Relaxed point defects in Zr5O2N (C2/c)

Each is one defect in a periodic cell, named by the atoms that it adds and removes. Nearby atoms may have rearranged, and its site needn't be the most stable one. Unless it was free, the lattice is the bulk crystal's, which may come from another functional.

One interstitial O atom (N8O17Zr40), relaxed in r2SCAN with the lattice free:
65
Lattice="3.0026 5.6179 -7.8053 6.0005 -0.001 -15.613 -7.9832 -0.0051 -7.777" pbc="T T T"
Zr 0.805 3.801 -27.75
O 0.073 2.83 -25.851
Zr -1.218 4.672 -25.361
Zr 1.752 3.721 -24.567
Zr -0.688 1.824 -23.837
Zr 4.779 4.625 -23.844
N -1.956 5.608 -23.407
Zr -0.18 4.691 -22.26
O -1.442 2.784 -21.94
O 4.06 5.593 -21.938
Zr -2.715 0.934 -21.452
Zr 2.78 3.736 -21.463
O 1.503 5.597 -20.99
Zr 0.234 1.873 -20.663
Zr 5.74 4.693 -20.668
Zr 3.293 0.96 -19.898
Zr -2.183 3.781 -19.933
N -3.463 -0.002 -19.5
N 2.014 2.777 -19.529
N -3.39 5.61 -19.517
Zr 0.787 4.622 -19.083
Zr 3.793 3.721 -18.354
Zr -1.689 0.916 -18.34
O 2.486 0.006 -18.036
O -2.928 2.828 -18.019
Zr 1.274 1.866 -17.55
Zr -4.196 4.671 -17.587
O -0.01 0.006 -17.077
O 5.494 2.753 -17.125
Zr 4.182 0.909 -16.749
Zr -1.241 3.723 -16.743
Zr -3.72 1.826 -16.035
Zr 1.779 4.635 -16.024
N 0.533 2.806 -15.6
Zr -0.722 0.971 -15.173
Zr 4.784 3.786 -15.19
Zr -3.178 4.693 -14.466
Zr 2.298 1.884 -14.446
O -4.429 2.803 -14.135
O 1.081 5.599 -14.091
Zr -5.709 0.923 -13.655
Zr -0.213 3.74 -13.646
O 3.982 2.8 -13.204
Zr -2.746 1.888 -12.866
Zr 2.781 4.696 -12.86
Zr 0.271 0.967 -12.134
N -0.966 2.799 -11.696
Zr 3.273 1.825 -11.292
Zr -2.24 4.622 -11.278
Zr 0.773 3.725 -10.552
Zr -4.67 0.915 -10.536
O -0.438 0.001 -10.218
Zr -1.725 1.861 -9.742
O -3.001 0.001 -9.275
O 2.476 2.862 -9.313
Zr 1.243 0.915 -8.975
N -2.468 2.801 -7.793
Zr -3.701 0.969 -7.355
Zr 1.759 3.793 -7.37
Zr -0.684 1.887 -6.648
O -4.486 0.01 -5.361
O 1.003 2.805 -5.369
Zr 0.31 1.814 -3.495
O -0.99 0.049 -3.047
N 0.004 0.01 -0.059
